Relaxed point defects in B3PAs2 (Cmc21)

Each is one defect in a periodic cell, named by the atoms that it adds and removes. Nearby atoms may have rearranged, and its site needn't be the most stable one. Unless it was free, the lattice is the bulk crystal's, which may come from another functional.

One interstitial P atom (As24B36P13, charge -3), loosely relaxed in r2SCAN:
73
Lattice="9.9177 0 0 0 0 -10.9591 4.9589 8.5886 -5.4795" pbc="T T T"
As 8.302 6.674 -14.369
P 4.979 6.641 -14.304
As 11.563 6.68 -14.287
B 8.248 4.657 -13.891
B 11.503 4.7 -13.658
B 6.578 7.583 -13.664
B 13.32 7.593 -13.664
B 4.959 4.818 -13.58
B 9.922 7.729 -13.543
As 7.512 4.894 -12.062
As 6.578 1.831 -11.61
As 3.346 1.863 -11.595
P 9.939 1.979 -11.577
P 4.927 4.724 -11.576
As 11.704 4.695 -11.593
As 6.63 7.638 -11.581
As 13.265 7.626 -11.579
P 9.975 7.827 -11.562
P 9.363 5.426 -11.217
B 1.582 1.004 -10.929
B 8.356 1.017 -10.937
B 6.406 3.693 -10.941
B 3.427 3.784 -10.929
B 11.478 6.714 -10.918
B 4.963 0.825 -10.837
B 4.99 6.575 -10.835
B 8.425 7.083 -10.755
B 10.133 3.71 -10.733
P 4.979 0.933 -8.852
As 8.317 0.967 -8.856
As 3.35 3.809 -8.87
As 6.635 3.821 -8.904
As 11.562 6.681 -8.863
As 1.662 0.962 -8.848
P 9.989 3.775 -8.819
P 4.974 6.658 -8.842
As 8.284 6.776 -8.78
B 8.376 4.759 -8.256
B 3.397 1.869 -8.19
B 6.576 1.865 -8.217
B 11.546 4.733 -8.173
B 13.299 7.573 -8.182
B 9.956 1.982 -8.059
B 4.985 4.847 -8.12
B 6.524 7.617 -8.146
B 9.95 7.721 -8.065
As 6.639 1.944 -6.15
As 8.301 4.787 -6.153
As 3.332 1.927 -6.111
P 9.942 1.942 -6.082
P 4.965 4.803 -6.142
As 11.581 4.786 -6.104
As 6.595 7.633 -6.089
P 9.941 7.636 -6.091
As 13.268 7.631 -6.101
B 6.55 3.876 -5.56
B 3.389 3.877 -5.474
B 8.353 6.726 -5.485
B 1.585 1.011 -5.441
B 5.022 0.999 -5.364
B 8.356 1.011 -5.45
B 9.935 3.753 -5.363
B 11.523 6.725 -5.421
B 4.977 6.585 -5.34
As 6.542 3.775 -3.521
P 4.977 0.933 -3.379
As 8.291 0.949 -3.37
As 1.641 0.965 -3.367
As 3.315 3.823 -3.401
P 9.91 3.787 -3.37
B 6.547 1.849 -2.737
B 3.389 1.862 -2.723
B 9.936 1.992 -2.604

One interstitial P atom (As24B36P13, charge +2, atomic moments summing to 0.6 μB), loosely relaxed in r2SCAN:
73
Lattice="9.9177 0 0 0 0 -10.9591 4.9589 8.5886 -5.4795" pbc="T T T"
As 8.279 6.704 -14.362
As 11.563 6.708 -14.365
P 4.962 6.66 -14.339
B 8.325 4.735 -13.764
B 11.515 4.737 -13.764
B 6.545 7.593 -13.693
B 13.298 7.596 -13.694
B 4.961 4.848 -13.594
B 9.919 7.725 -13.623
As 8.09 4.741 -11.736
As 11.743 4.76 -11.742
P 9.92 7.797 -11.651
As 3.325 1.88 -11.619
As 6.589 1.879 -11.616
P 9.919 1.894 -11.621
P 4.957 4.791 -11.601
As 6.554 7.657 -11.625
As 13.284 7.661 -11.622
B 8.321 6.789 -10.956
B 11.521 6.789 -10.958
B 4.957 0.872 -10.856
B 1.591 0.995 -10.94
B 8.324 0.994 -10.938
B 3.428 3.81 -10.917
B 6.481 3.806 -10.917
B 4.958 6.6 -10.837
B 9.905 3.616 -10.715
P 9.913 5.532 -10.569
P 4.96 0.945 -8.87
As 1.639 0.957 -8.86
As 8.282 0.957 -8.861
As 3.332 3.817 -8.859
As 6.585 3.816 -8.856
P 4.96 6.663 -8.848
As 8.247 6.705 -8.827
As 11.591 6.707 -8.823
P 9.918 3.702 -8.746
B 3.374 1.864 -8.215
B 6.549 1.862 -8.21
B 8.318 4.711 -8.2
B 11.52 4.708 -8.2
B 6.519 7.614 -8.191
B 13.319 7.613 -8.188
B 4.96 4.852 -8.107
B 9.918 7.723 -8.117
B 9.922 1.917 -8.041
As 3.31 1.926 -6.143
As 6.61 1.929 -6.138
P 9.919 1.919 -6.083
P 4.96 4.8 -6.121
As 8.277 4.772 -6.121
As 11.56 4.771 -6.125
As 6.59 7.631 -6.122
As 13.245 7.627 -6.115
P 9.918 7.658 -6.12
B 1.595 1.007 -5.454
B 3.374 3.868 -5.484
B 6.546 3.87 -5.484
B 8.33 6.731 -5.478
B 11.504 6.729 -5.48
B 4.96 0.962 -5.372
B 8.328 1.014 -5.447
B 9.917 3.747 -5.378
B 4.96 6.605 -5.367
As 1.643 0.967 -3.388
P 4.961 0.951 -3.383
As 8.281 0.968 -3.383
As 3.339 3.821 -3.416
As 6.583 3.821 -3.414
P 9.92 3.795 -3.392
B 3.372 1.872 -2.734
B 6.549 1.87 -2.73
B 9.923 1.989 -2.644

One interstitial As atom (As25B36P12, charge +1), loosely relaxed in r2SCAN:
73
Lattice="9.9177 0 0 0 0 -10.9591 4.9589 8.5886 -5.4795" pbc="T T T"
As 8.296 6.649 -14.355
P 4.889 6.435 -14.286
As 11.531 6.663 -14.34
B 8.339 4.707 -13.69
B 11.503 4.706 -13.673
B 13.262 7.53 -13.667
B 4.924 4.693 -13.559
B 6.519 7.304 -13.625
B 9.902 7.712 -13.58
As 3.39 1.907 -11.648
As 6.609 1.896 -11.617
P 9.887 1.957 -11.643
P 4.979 4.772 -11.586
As 8.286 4.769 -11.615
As 11.569 4.76 -11.591
As 6.603 7.603 -11.609
As 13.242 7.61 -11.598
P 9.925 7.651 -11.593
B 1.593 1.045 -11.057
B 8.329 0.987 -10.951
B 6.566 3.849 -10.944
B 9.913 3.76 -10.851
B 3.405 3.871 -10.925
B 8.342 6.719 -10.947
B 11.51 6.717 -10.937
B 4.985 0.869 -10.847
B 4.972 6.597 -10.844
As 0.772 0.126 -9.265
As 1.87 2.038 -9.154
P 4.985 0.941 -8.857
As 8.217 0.948 -8.871
As 6.632 3.841 -8.867
P 9.891 3.879 -8.857
P 5.004 6.705 -8.851
As 8.291 6.715 -8.871
As 11.57 6.714 -8.86
As 3.477 4.002 -8.828
B 6.538 1.886 -8.187
B 8.325 4.782 -8.197
B 11.533 4.775 -8.191
B 6.569 7.635 -8.245
B 13.315 7.598 -8.202
B 3.569 2.021 -8.144
B 9.841 2.065 -8.091
B 5.079 4.942 -8.079
B 9.929 7.719 -8.103
As 6.634 7.567 -6.159
As 3.346 1.9 -6.121
As 6.608 1.894 -6.124
P 9.933 1.924 -6.117
P 4.985 4.767 -6.109
As 8.292 4.754 -6.127
As 11.57 4.765 -6.12
P 9.94 7.648 -6.112
As 13.254 7.61 -6.117
B 1.606 0.982 -5.511
B 8.343 0.983 -5.478
B 3.381 3.844 -5.466
B 6.563 3.841 -5.458
B 8.363 6.704 -5.464
B 11.518 6.711 -5.458
B 4.977 0.87 -5.367
B 9.934 3.74 -5.374
B 4.956 6.548 -5.345
P 4.973 0.928 -3.381
As 1.646 0.973 -3.409
As 8.29 0.951 -3.4
As 3.299 3.772 -3.393
As 6.609 3.79 -3.387
P 9.919 3.788 -3.381
B 3.377 1.843 -2.764
B 6.562 1.848 -2.732
B 9.912 1.984 -2.661

One interstitial As atom (As25B36P12, charge +3), loosely relaxed in r2SCAN:
73
Lattice="9.9177 0 0 0 0 -10.9591 4.9589 8.5886 -5.4795" pbc="T T T"
As 8.274 6.695 -14.367
As 11.564 6.697 -14.369
P 4.961 6.654 -14.342
B 8.329 4.734 -13.765
B 11.512 4.734 -13.766
B 6.545 7.587 -13.706
B 13.295 7.591 -13.708
B 4.962 4.846 -13.595
B 9.918 7.718 -13.643
As 8.159 4.685 -11.717
As 11.676 4.688 -11.722
P 9.914 7.782 -11.675
As 3.323 1.882 -11.62
As 6.591 1.883 -11.619
P 9.918 1.861 -11.633
P 4.96 4.79 -11.607
As 6.544 7.651 -11.64
As 13.285 7.65 -11.641
B 8.283 6.792 -10.98
B 11.549 6.787 -10.983
B 4.958 0.88 -10.85
B 1.594 0.988 -10.948
B 8.319 0.987 -10.946
B 9.917 3.638 -10.865
B 3.422 3.822 -10.929
B 6.496 3.822 -10.929
B 4.955 6.596 -10.842
As 9.919 5.671 -10.209
As 1.648 0.952 -8.874
P 4.959 0.952 -8.871
As 8.272 0.952 -8.876
As 3.341 3.816 -8.869
As 6.581 3.814 -8.867
P 4.96 6.66 -8.853
P 9.922 3.695 -8.773
As 8.191 6.753 -8.777
As 11.65 6.754 -8.769
B 3.372 1.864 -8.214
B 6.548 1.862 -8.21
B 8.305 4.707 -8.197
B 11.537 4.703 -8.195
B 6.476 7.647 -8.177
B 13.364 7.648 -8.172
B 9.92 1.9 -8.079
B 4.962 4.852 -8.107
B 9.919 7.749 -8.086
As 3.313 1.917 -6.143
As 6.605 1.918 -6.14
P 9.916 1.913 -6.11
P 4.961 4.795 -6.123
As 8.277 4.765 -6.119
As 11.561 4.761 -6.124
As 6.585 7.628 -6.113
As 13.248 7.624 -6.106
P 9.918 7.662 -6.1
B 1.594 0.997 -5.47
B 8.325 1.002 -5.464
B 3.381 3.86 -5.483
B 6.542 3.861 -5.482
B 8.328 6.725 -5.481
B 11.506 6.72 -5.482
B 4.958 0.941 -5.366
B 9.917 3.738 -5.389
B 4.959 6.599 -5.365
As 1.638 0.984 -3.401
P 4.961 0.958 -3.379
As 8.287 0.985 -3.398
As 3.339 3.82 -3.412
As 6.584 3.822 -3.41
P 9.92 3.796 -3.404
B 3.368 1.874 -2.735
B 6.553 1.873 -2.733
B 9.923 1.994 -2.655

One interstitial As atom (As25B36P12, charge -1), loosely relaxed in r2SCAN:
73
Lattice="9.9177 0 0 0 0 -10.9591 4.9589 8.5886 -5.4795" pbc="T T T"
As 8.328 6.609 -14.374
P 4.934 6.482 -14.321
As 11.567 6.694 -14.333
B 8.357 4.683 -13.691
B 6.576 7.299 -13.711
B 13.318 7.567 -13.683
B 4.928 4.722 -13.578
B 11.511 4.727 -13.65
B 9.913 7.717 -13.59
As 6.6 7.613 -11.67
As 3.322 1.863 -11.61
As 6.612 1.887 -11.592
P 9.943 1.899 -11.641
As 8.294 4.741 -11.619
P 4.96 4.753 -11.604
As 11.565 4.753 -11.564
As 13.249 7.618 -11.61
P 9.929 7.653 -11.602
B 1.61 0.81 -11.231
B 8.346 6.712 -10.988
B 8.358 0.99 -10.929
B 3.384 3.837 -10.913
B 6.556 3.847 -10.946
B 4.962 6.582 -10.883
B 11.516 6.722 -10.936
B 4.962 0.871 -10.841
B 9.932 3.716 -10.814
As 1.033 0.138 -9.447
As 6.61 3.838 -8.868
P 4.988 6.683 -8.903
As 8.283 6.731 -8.929
As 11.572 6.739 -8.855
P 4.951 0.954 -8.846
As 8.338 0.979 -8.841
As 1.692 2.073 -8.77
P 9.839 3.94 -8.819
As 3.434 3.978 -8.836
B 6.561 7.589 -8.356
B 6.554 1.861 -8.206
B 8.28 4.837 -8.217
B 11.511 4.806 -8.186
B 13.324 7.603 -8.198
B 3.54 2.044 -8.074
B 5.045 4.934 -8.102
B 9.918 7.728 -8.105
B 9.771 2.242 -7.921
As 6.627 7.489 -6.334
As 3.359 1.906 -6.078
As 6.605 1.891 -6.129
P 4.968 4.765 -6.124
As 8.29 4.756 -6.137
As 11.564 4.767 -6.111
P 9.93 7.643 -6.112
As 13.259 7.612 -6.106
P 9.888 1.968 -6.041
B 1.59 0.995 -5.516
B 6.556 3.842 -5.467
B 8.35 6.689 -5.497
B 11.517 6.715 -5.453
B 8.327 0.987 -5.437
B 3.374 3.849 -5.447
B 4.966 6.55 -5.381
B 4.98 0.869 -5.341
B 9.926 3.763 -5.329
P 4.973 0.936 -3.362
As 1.643 0.955 -3.425
As 8.289 0.954 -3.374
As 3.3 3.781 -3.377
As 6.61 3.788 -3.388
P 9.936 3.792 -3.356
B 3.372 1.845 -2.74
B 6.561 1.849 -2.71
B 9.927 1.983 -2.658

One interstitial As atom (As25B36P12, charge -3), loosely relaxed in r2SCAN:
73
Lattice="9.9177 0 0 0 0 -10.9591 4.9589 8.5886 -5.4795" pbc="T T T"
P 4.964 6.639 -14.39
As 8.303 6.661 -14.409
As 11.547 6.665 -14.405
B 6.568 7.532 -13.76
B 13.282 7.54 -13.766
B 8.35 4.761 -13.679
B 11.486 4.76 -13.683
B 9.914 7.712 -13.651
B 4.957 4.852 -13.596
As 6.586 7.634 -11.682
As 13.247 7.626 -11.694
P 9.905 7.683 -11.661
As 3.314 1.904 -11.632
As 6.598 1.903 -11.632
P 9.915 1.897 -11.645
P 4.957 4.787 -11.607
As 8.298 4.768 -11.561
As 11.519 4.758 -11.569
B 1.587 0.965 -10.982
B 8.329 0.96 -10.989
B 6.548 3.848 -10.959
B 3.363 3.856 -10.956
B 8.307 6.808 -10.991
B 11.514 6.78 -11.023
B 4.957 0.869 -10.871
B 4.956 6.606 -10.889
B 9.907 3.637 -10.816
As 8.095 7.214 -9.056
As 11.69 7.418 -9.143
As 1.684 0.862 -8.91
P 4.962 0.919 -8.887
As 8.252 0.869 -8.915
As 3.311 3.814 -8.884
As 6.639 3.819 -8.892
P 4.952 6.675 -8.895
P 9.926 3.361 -8.83
As 9.983 5.698 -8.64
B 3.389 1.84 -8.238
B 6.541 1.846 -8.238
B 6.393 7.744 -8.237
B 13.406 7.695 -8.228
B 9.929 1.672 -8.099
B 8.445 4.361 -8.142
B 11.439 4.354 -8.123
B 4.978 4.85 -8.132
B 9.865 7.862 -8.12
As 3.323 1.898 -6.151
As 8.293 4.685 -6.167
As 11.563 4.684 -6.15
As 6.587 7.615 -6.186
As 13.234 7.6 -6.182
P 9.91 7.655 -6.179
As 6.601 1.899 -6.147
P 9.918 1.884 -6.137
P 4.968 4.777 -6.135
B 8.341 6.689 -5.561
B 11.493 6.682 -5.561
B 1.579 0.992 -5.486
B 8.34 0.983 -5.483
B 3.386 3.847 -5.458
B 6.553 3.849 -5.461
B 4.957 0.898 -5.383
B 9.923 3.713 -5.357
B 4.96 6.587 -5.411
As 1.578 1.065 -3.407
P 4.944 1.053 -3.393
As 8.349 1.053 -3.396
P 9.92 3.845 -3.367
As 3.305 3.859 -3.387
As 6.617 3.859 -3.386
B 3.339 1.934 -2.749
B 6.571 1.925 -2.745
B 9.929 2.106 -2.633

One interstitial As atom (As25B36P12, charge +2, atomic moments summing to 0.6 μB), loosely relaxed in r2SCAN:
73
Lattice="9.9177 0 0 0 0 -10.9591 4.9589 8.5886 -5.4795" pbc="T T T"
As 8.281 6.698 -14.366
As 11.559 6.7 -14.366
P 4.961 6.656 -14.341
B 8.334 4.735 -13.758
B 11.508 4.732 -13.76
B 6.545 7.588 -13.702
B 13.295 7.591 -13.703
B 9.918 7.737 -13.651
B 4.961 4.848 -13.595
As 8.144 4.707 -11.713
As 11.689 4.708 -11.721
P 9.914 7.811 -11.69
As 3.326 1.879 -11.619
As 6.588 1.88 -11.619
P 9.917 1.86 -11.634
P 4.958 4.79 -11.605
As 6.541 7.658 -11.636
As 13.288 7.657 -11.631
B 8.306 6.809 -11.003
B 11.527 6.808 -11.009
B 4.958 0.878 -10.857
B 1.594 0.984 -10.946
B 8.319 0.984 -10.943
B 3.423 3.817 -10.932
B 6.493 3.816 -10.934
B 9.916 3.606 -10.816
B 4.956 6.599 -10.844
As 9.92 5.638 -10.266
As 1.643 0.95 -8.868
P 4.96 0.956 -8.879
As 8.279 0.95 -8.868
As 3.335 3.815 -8.868
As 6.585 3.815 -8.869
P 4.959 6.663 -8.854
P 9.921 3.671 -8.771
As 8.206 6.737 -8.789
As 11.634 6.735 -8.778
B 3.372 1.865 -8.215
B 6.551 1.863 -8.211
B 8.311 4.696 -8.193
B 11.529 4.691 -8.185
B 6.489 7.638 -8.182
B 13.349 7.639 -8.177
B 4.961 4.851 -8.111
B 9.919 7.741 -8.091
B 9.922 1.89 -8.047
As 3.309 1.927 -6.142
As 6.611 1.929 -6.139
P 9.919 1.914 -6.092
P 4.96 4.797 -6.124
As 8.278 4.763 -6.118
As 11.56 4.761 -6.117
As 6.587 7.626 -6.117
As 13.245 7.622 -6.109
P 9.918 7.661 -6.106
B 1.592 1.004 -5.464
B 8.329 1.007 -5.458
B 3.376 3.869 -5.479
B 6.545 3.869 -5.48
B 8.329 6.723 -5.481
B 11.504 6.72 -5.48
B 4.96 0.961 -5.382
B 9.916 3.739 -5.382
B 4.959 6.6 -5.365
As 1.64 0.978 -3.397
P 4.962 0.955 -3.387
As 8.284 0.98 -3.394
As 3.336 3.821 -3.412
As 6.588 3.825 -3.409
P 9.92 3.793 -3.398
B 3.371 1.873 -2.734
B 6.551 1.874 -2.732
B 9.923 1.989 -2.654

One interstitial As atom (As25B36P12, charge -2, atomic moments summing to 0.5 μB), loosely relaxed in r2SCAN:
73
Lattice="9.9177 0 0 0 0 -10.9591 4.9589 8.5886 -5.4795" pbc="T T T"
P 4.963 6.639 -14.382
As 8.308 6.667 -14.405
As 11.545 6.664 -14.405
B 6.57 7.53 -13.759
B 13.274 7.531 -13.755
B 8.355 4.761 -13.684
B 11.483 4.757 -13.684
B 9.923 7.722 -13.658
B 4.957 4.853 -13.593
As 6.582 7.619 -11.69
As 13.25 7.622 -11.684
P 9.918 7.686 -11.677
As 3.311 1.909 -11.629
As 6.605 1.905 -11.627
P 9.916 1.882 -11.643
As 8.297 4.747 -11.574
P 4.951 4.786 -11.601
As 11.515 4.752 -11.575
B 1.59 0.956 -10.981
B 8.329 0.954 -10.977
B 6.544 3.85 -10.956
B 3.354 3.858 -10.955
B 8.324 6.766 -11.03
B 11.512 6.784 -11.01
B 4.959 0.877 -10.879
B 4.959 6.603 -10.881
B 9.907 3.623 -10.818
As 8.196 7.45 -9.163
As 11.684 7.345 -9.102
As 1.677 0.861 -8.906
P 4.959 0.934 -8.895
As 8.243 0.859 -8.906
As 3.277 3.83 -8.885
As 6.613 3.82 -8.89
P 4.97 6.669 -8.885
P 9.902 3.332 -8.821
As 9.884 5.661 -8.809
B 3.374 1.853 -8.231
B 6.541 1.851 -8.234
B 6.464 7.68 -8.215
B 13.411 7.701 -8.21
B 9.918 1.648 -8.079
B 8.426 4.367 -8.144
B 11.369 4.373 -8.131
B 4.952 4.846 -8.127
B 9.953 7.929 -8.117
As 8.288 4.685 -6.155
As 11.538 4.688 -6.152
As 6.602 7.599 -6.169
As 13.241 7.598 -6.169
P 9.924 7.657 -6.171
As 3.317 1.897 -6.146
As 6.604 1.899 -6.147
P 9.918 1.868 -6.123
P 4.958 4.773 -6.132
B 8.348 6.685 -5.552
B 11.502 6.676 -5.554
B 1.584 0.973 -5.475
B 8.336 0.978 -5.474
B 3.369 3.848 -5.466
B 6.547 3.846 -5.461
B 4.958 0.904 -5.382
B 9.915 3.703 -5.352
B 4.961 6.581 -5.401
As 1.59 1.047 -3.394
As 8.343 1.048 -3.392
P 4.973 1.098 -3.391
P 9.922 3.83 -3.363
As 3.302 3.869 -3.389
As 6.623 3.875 -3.386
B 3.348 1.948 -2.743
B 6.588 1.95 -2.737
B 9.928 2.086 -2.63

P in place of one B atom (As24B35P13, charge +2), loosely relaxed in r2SCAN:
72
Lattice="9.9177 0 0 0 0 -10.9591 4.9589 8.5886 -5.4795" pbc="T T T"
As 8.293 6.684 -14.354
As 11.561 6.688 -14.361
P 4.954 6.655 -14.339
B 8.329 4.733 -13.701
B 11.509 4.732 -13.702
B 6.552 7.556 -13.68
B 13.29 7.593 -13.699
B 4.964 4.844 -13.601
B 9.927 7.706 -13.599
As 3.482 1.985 -11.679
P 9.767 2.021 -11.661
As 6.598 1.911 -11.627
P 4.968 4.808 -11.61
As 8.268 4.781 -11.624
As 11.553 4.774 -11.629
As 6.598 7.619 -11.598
As 13.237 7.627 -11.622
P 9.924 7.655 -11.61
B 6.546 3.864 -10.957
B 8.339 6.729 -10.961
B 11.508 6.723 -10.959
P 1.594 0.99 -10.948
B 8.304 0.981 -10.945
B 3.375 3.898 -10.948
B 4.953 6.611 -10.862
B 4.989 0.86 -10.843
B 9.909 3.779 -10.849
P 4.974 0.931 -8.856
As 8.276 0.958 -8.871
As 3.323 3.833 -8.876
As 6.599 3.827 -8.882
P 9.917 3.807 -8.858
P 4.95 6.654 -8.877
As 8.298 6.681 -8.892
As 11.559 6.688 -8.883
As 1.649 0.958 -8.679
B 6.551 7.578 -8.259
B 3.408 1.887 -8.202
B 6.552 1.875 -8.215
B 8.328 4.732 -8.22
B 11.507 4.734 -8.219
B 13.292 7.594 -8.226
B 9.891 2.001 -8.097
B 4.963 4.845 -8.123
B 9.923 7.71 -8.125
As 6.607 7.443 -6.198
As 13.237 7.622 -6.151
As 3.332 1.904 -6.119
As 6.598 1.9 -6.141
P 9.909 1.934 -6.103
As 8.283 4.742 -6.142
P 4.952 4.772 -6.13
As 11.555 4.764 -6.145
P 9.931 7.649 -6.135
B 1.588 0.996 -5.476
B 8.324 0.992 -5.48
B 3.364 3.859 -5.482
B 6.544 3.851 -5.479
B 8.367 6.696 -5.467
B 11.511 6.715 -5.478
B 4.968 0.876 -5.385
B 9.923 3.747 -5.378
B 4.931 6.58 -5.369
P 4.973 0.929 -3.399
As 1.639 0.965 -3.389
As 8.272 0.955 -3.412
As 3.323 3.839 -3.412
As 6.6 3.827 -3.404
P 9.919 3.814 -3.395
B 3.387 1.876 -2.782
B 6.551 1.87 -2.746
B 9.902 1.996 -2.675

As in place of one B atom (As25B35P12, charge +2), loosely relaxed in r2SCAN:
72
Lattice="9.9177 0 0 0 0 -10.9591 4.9589 8.5886 -5.4795" pbc="T T T"
As 8.291 6.686 -14.356
As 11.561 6.688 -14.364
P 4.956 6.657 -14.34
B 8.328 4.736 -13.702
B 11.509 4.732 -13.702
B 6.552 7.553 -13.666
B 13.29 7.593 -13.702
B 4.964 4.846 -13.601
B 9.927 7.706 -13.602
As 3.53 2.01 -11.697
P 9.718 2.053 -11.681
As 6.597 1.91 -11.626
P 4.97 4.818 -11.61
As 8.262 4.793 -11.625
As 11.552 4.772 -11.63
As 6.597 7.618 -11.587
As 13.238 7.628 -11.626
P 9.925 7.655 -11.613
B 3.383 3.907 -10.95
B 6.543 3.867 -10.956
B 8.34 6.733 -10.96
B 11.509 6.722 -10.961
As 1.599 0.985 -10.943
B 8.295 0.986 -10.947
B 9.896 3.791 -10.851
B 4.952 6.615 -10.861
B 4.995 0.862 -10.844
P 4.974 0.932 -8.856
As 8.278 0.961 -8.872
As 3.322 3.83 -8.877
As 6.598 3.828 -8.882
P 9.916 3.805 -8.859
P 4.948 6.65 -8.88
As 8.301 6.68 -8.895
As 11.561 6.687 -8.884
As 1.65 0.958 -8.62
B 6.551 7.568 -8.267
B 3.411 1.888 -8.188
B 6.553 1.875 -8.215
B 8.329 4.73 -8.22
B 11.507 4.733 -8.222
B 13.293 7.595 -8.226
B 9.889 2.003 -8.084
B 4.96 4.843 -8.123
B 9.924 7.71 -8.127
As 6.611 7.384 -6.215
As 13.239 7.623 -6.153
As 3.335 1.903 -6.108
As 6.599 1.899 -6.142
P 9.907 1.934 -6.094
As 8.289 4.732 -6.142
P 4.946 4.763 -6.13
As 11.555 4.763 -6.147
P 9.931 7.649 -6.138
B 1.588 0.996 -5.469
B 8.321 0.991 -5.48
B 6.543 3.849 -5.48
B 3.361 3.855 -5.481
B 8.374 6.681 -5.469
B 11.512 6.716 -5.48
B 4.973 0.874 -5.386
B 9.926 3.746 -5.377
B 4.928 6.567 -5.371
P 4.977 0.928 -3.404
As 1.638 0.963 -3.381
As 8.269 0.955 -3.415
As 3.323 3.842 -3.416
As 6.599 3.828 -3.404
P 9.918 3.819 -3.4
B 3.394 1.88 -2.79
B 6.55 1.869 -2.746
B 9.892 2.003 -2.684

As in place of one B atom (As25B35P12, charge +1, atomic moments summing to 0.5 μB), loosely relaxed in r2SCAN:
72
Lattice="9.9177 0 0 0 0 -10.9591 4.9589 8.5886 -5.4795" pbc="T T T"
As 8.286 6.688 -14.356
As 11.561 6.689 -14.366
P 4.959 6.656 -14.339
B 8.328 4.74 -13.698
B 11.509 4.733 -13.703
B 6.551 7.567 -13.669
B 13.291 7.595 -13.704
B 4.964 4.848 -13.596
B 9.926 7.708 -13.603
As 3.575 2.052 -11.703
P 9.676 2.086 -11.696
As 6.596 1.899 -11.619
P 4.975 4.828 -11.603
As 8.262 4.807 -11.62
As 11.554 4.774 -11.627
As 6.596 7.632 -11.587
As 13.241 7.632 -11.625
P 9.924 7.66 -11.612
As 1.601 0.981 -10.996
B 6.547 3.865 -10.955
B 8.336 6.747 -10.962
B 11.509 6.727 -10.964
B 8.298 0.991 -10.949
B 9.888 3.802 -10.853
B 3.396 3.922 -10.948
B 4.96 6.623 -10.86
B 4.993 0.868 -10.845
P 4.971 0.935 -8.857
As 8.284 0.964 -8.875
As 3.325 3.824 -8.878
As 6.599 3.827 -8.878
P 9.915 3.801 -8.861
P 4.948 6.646 -8.88
As 8.299 6.677 -8.897
As 11.559 6.688 -8.886
As 1.651 0.964 -8.652
B 6.548 7.543 -8.256
B 3.403 1.882 -8.187
B 6.553 1.871 -8.214
B 8.333 4.728 -8.218
B 11.507 4.731 -8.226
B 13.293 7.592 -8.224
B 9.897 2 -8.083
B 4.958 4.842 -8.118
B 9.92 7.71 -8.126
As 6.598 7.3 -6.228
As 3.332 1.899 -6.106
As 6.599 1.902 -6.139
P 9.911 1.929 -6.092
As 8.298 4.724 -6.141
P 4.939 4.756 -6.127
As 11.555 4.763 -6.149
As 13.241 7.622 -6.147
P 9.92 7.65 -6.135
B 1.587 0.992 -5.458
B 8.323 0.992 -5.48
B 3.359 3.849 -5.481
B 6.545 3.85 -5.477
B 8.371 6.661 -5.471
B 11.508 6.718 -5.486
B 4.974 0.873 -5.384
B 9.931 3.738 -5.378
B 4.919 6.546 -5.367
P 4.977 0.93 -3.403
As 1.639 0.959 -3.356
As 8.269 0.954 -3.415
As 3.327 3.841 -3.414
As 6.6 3.827 -3.399
P 9.916 3.82 -3.401
B 3.41 1.891 -2.778
B 6.552 1.867 -2.742
B 9.877 2.014 -2.677
